Relaxed structures: I4/m Ti5Se4(100) on F-43m ZnTe(110)

3 cells of Ti5Se4(100) on 4 of ZnTe(110), with [011] along [1-1-1]; the film is strained by +2.9% and +0.8% in the plane and −1.9% along its normal. The learned potential PET-MAD placed the film on the substrate, for up to three pairs of terminations. DFT then relaxed up to 6 Å on each side of the interface, with the rest of the substrate held and the rest of the film rigid, and the same atoms of each slab alone.

The interface (36 Se, 36 Te, 45 Ti and 36 Zn atoms), relaxed in r2SCAN+rVV10:
153
Lattice="8.606 6.0853 0 -8.606 6.0853 0 0 0 48" pbc="T T F"
Te -2.155 4.4 7.058
Te 2.148 4.4 7.058
Te -2.155 10.485 7.058
Te 2.148 10.485 7.058
Zn -4.308 5.62 7.787
Zn -0.005 5.62 7.787
Zn 4.298 5.62 7.787
Zn -0.005 11.705 7.787
Zn -2.153 3.059 9.319
Zn 2.15 3.059 9.319
Zn -2.153 9.144 9.319
Zn 2.15 9.144 9.319
Te -0.003 1.528 9.424
Te -4.306 7.613 9.424
Te -0.003 7.614 9.424
Te 4.3 7.614 9.424
Te -2.151 4.547 11.527
Te 2.152 4.547 11.527
Te -2.151 10.633 11.527
Te 2.152 10.633 11.527
Zn -4.302 6.075 11.571
Zn 0.001 6.075 11.571
Zn 4.304 6.075 11.571
Zn 0.001 12.16 11.571
Te 0 1.521 13.694
Zn -2.151 3.043 13.694
Zn 2.151 3.043 13.694
Te -4.303 7.607 13.694
Te 0 7.607 13.694
Te 4.303 7.607 13.694
Zn -2.152 9.128 13.694
Zn 2.151 9.128 13.694
Zn 0 0 15.845
Te -6.454 4.564 15.845
Te -2.151 4.564 15.845
Te 2.152 4.564 15.845
Te 6.454 4.564 15.845
Zn -4.303 6.085 15.845
Zn 0 6.085 15.845
Zn 4.303 6.085 15.845
Te 0 1.521 17.997
Zn -2.151 3.043 17.997
Zn 2.151 3.043 17.997
Te -4.303 7.607 17.997
Te 0 7.607 17.997
Te 4.303 7.607 17.997
Zn -2.152 9.128 17.997
Zn 2.151 9.128 17.997
Zn -0.043 5.968 20.033
Te -6.452 4.621 20.063
Zn -4.288 6.115 20.13
Zn 4.337 6.067 20.142
Zn -0.032 0.039 20.171
Te -2.206 4.515 20.185
Te 2.158 4.544 20.192
Te -2.131 10.616 20.183
Zn 2.267 8.868 21.901
Te 0.006 7.585 22.093
Te -0.034 1.6 22.312
Te 4.38 7.473 22.349
Te -4.371 7.696 22.258
Zn -2.133 9.112 22.375
Zn -2.211 3.088 22.455
Zn 2.109 3.184 22.497
Zn -4.485 5.631 23.795
Zn 0.223 5.767 23.859
Te 1.934 10.292 24.024
Zn -0.164 11.83 24.001
Te -2.092 4.844 24.495
Te -2.305 10.506 24.636
Te 2.124 4.409 24.821
Zn 4.167 6.291 24.826
Se -1.697 1.923 26.364
Se -7.456 6.279 26.416
Se -4.555 4.007 26.514
Ti 7.326 5.569 27.022
Ti 1.595 9.851 27.007
Ti 4.417 7.671 27.081
Ti -2.35 4.008 27.734
Ti 0.403 2.116 27.851
Ti -5.365 5.98 27.896
Se 2.194 7.63 28.329
Se -0.59 9.581 28.334
Se 5.089 5.552 28.358
Ti -2.01 1.591 28.966
Ti -4.854 3.588 29.035
Ti -7.8 5.685 28.962
Se 2.4 1.764 29.48
Se -0.501 3.812 29.49
Se -3.311 5.782 29.462
Ti 6.933 5.084 30.162
Ti 4.041 7.142 30.21
Ti 1.196 9.16 30.218
Ti 0.142 1.636 30.787
Ti -2.717 3.627 30.817
Ti -5.578 5.66 30.789
Se 2.632 5.125 31.067
Se -0.223 7.157 31.073
Se -3.093 9.18 31.066
Se 6.266 7.197 31.565
Se 3.403 9.244 31.61
Se 0.527 11.283 31.561
Ti 3.031 2.638 31.821
Ti 0.158 4.664 31.829
Ti -2.701 6.69 31.812
Ti 4.84 5.19 32.442
Ti 1.972 7.219 32.442
Ti -0.897 9.247 32.442
Se 0.786 2.506 33.114
Se -2.083 4.535 33.114
Se -4.951 6.563 33.114
Ti 2.308 4.657 33.677
Ti -0.561 6.685 33.677
Ti -3.429 8.714 33.677
Se 6.699 4.776 34.241
Se 3.831 6.804 34.241
Se 0.962 8.833 34.241
Ti 2.644 2.089 34.912
Ti -0.225 4.117 34.912
Ti -3.094 6.146 34.912
Ti 4.454 4.645 35.531
Ti 1.586 6.674 35.531
Ti -1.283 8.702 35.531
Se -1.654 2.093 35.766
Se -4.523 4.121 35.766
Se -7.392 6.15 35.766
Se 1.967 4.176 36.29
Se -0.902 6.204 36.29
Se -3.77 8.233 36.29
Ti 7.322 5.657 36.557
Ti 4.453 7.685 36.557
Ti 1.585 9.714 36.557
Ti 0.554 2.172 37.167
Ti -2.315 4.201 37.167
Ti -5.183 6.229 37.167
Se 5.057 5.499 37.87
Se 2.188 7.527 37.87
Se -0.68 9.556 37.87
Ti -1.998 1.608 38.355
Ti -4.867 3.636 38.355
Ti -7.735 5.664 38.355
Se 2.385 1.718 39.002
Se -0.484 3.747 39.002
Se -3.353 5.775 39.002
Ti 7.061 5.29 39.489
Ti 4.193 7.319 39.489
Ti 1.324 9.347 39.489
Ti 0.061 1.473 40.094
Ti -2.808 3.501 40.094
Ti -5.676 5.53 40.094
Se 6.284 7.231 41.019
Se 3.415 9.26 41.019
Se 0.547 11.288 41.019

The strained slab of I4/m Ti5Se4(100) alone (36 Se and 45 Ti atoms), relaxed in r2SCAN+rVV10:
81
Lattice="8.606 6.0853 0 -8.606 6.0853 0 0 0 28" pbc="T T F"
Se -1.678 2.065 6.649
Se -4.547 4.093 6.649
Se -7.416 6.122 6.649
Ti 7.408 5.785 7.549
Ti 4.539 7.813 7.549
Ti 1.67 9.842 7.549
Ti 0.407 1.973 8.178
Ti -2.462 4.002 8.178
Ti -5.33 6.03 8.178
Se 5.087 5.546 8.658
Se 2.218 7.574 8.658
Se -0.651 9.603 8.658
Ti -2.007 1.6 9.295
Ti -4.876 3.629 9.295
Ti -7.744 5.657 9.295
Se 2.41 1.763 9.795
Se -0.459 3.792 9.795
Se -3.327 5.82 9.795
Ti 6.895 5.06 10.498
Ti 4.027 7.088 10.498
Ti 1.158 9.117 10.498
Ti 0.147 1.606 11.098
Ti -2.722 3.634 11.098
Ti -5.591 5.663 11.098
Se 2.625 5.104 11.395
Se -0.244 7.133 11.395
Se -3.112 9.161 11.395
Se 6.247 7.187 11.873
Se 3.379 9.215 11.873
Se 0.51 11.244 11.873
Ti 3.02 2.619 12.145
Ti 0.151 4.647 12.145
Ti -2.717 6.676 12.145
Ti 4.825 5.171 12.762
Ti 1.957 7.199 12.762
Ti -0.912 9.228 12.762
Se 0.771 2.487 13.434
Se -2.097 4.515 13.434
Se -4.966 6.544 13.434
Ti 2.293 4.637 13.997
Ti -0.575 6.666 13.997
Ti -3.444 8.694 13.997
Se 6.685 4.756 14.562
Se 3.816 6.785 14.562
Se 0.947 8.813 14.562
Ti 2.629 2.07 15.232
Ti -0.24 4.098 15.232
Ti -3.108 6.126 15.232
Ti 4.44 4.626 15.852
Ti 1.571 6.654 15.852
Ti -1.298 8.683 15.852
Se -1.669 2.073 16.087
Se -4.538 4.102 16.087
Se -7.407 6.13 16.087
Se 1.952 4.157 16.61
Se -0.917 6.185 16.61
Se -3.785 8.213 16.61
Ti 7.307 5.637 16.878
Ti 4.439 7.666 16.878
Ti 1.57 9.694 16.878
Ti 0.539 2.153 17.487
Ti -2.329 4.181 17.487
Ti -5.198 6.21 17.487
Se 5.042 5.479 18.191
Se 2.174 7.508 18.191
Se -0.695 9.536 18.191
Ti -2.013 1.588 18.676
Ti -4.882 3.616 18.676
Ti -7.75 5.645 18.676
Se 2.37 1.699 19.322
Se -0.499 3.727 19.322
Se -3.368 5.756 19.322
Ti 7.046 5.271 19.809
Ti 4.178 7.299 19.809
Ti 1.309 9.328 19.809
Ti 0.046 1.453 20.415
Ti -2.822 3.482 20.415
Ti -5.691 5.51 20.415
Se 6.269 7.212 21.339
Se 3.401 9.24 21.339
Se 0.532 11.269 21.339
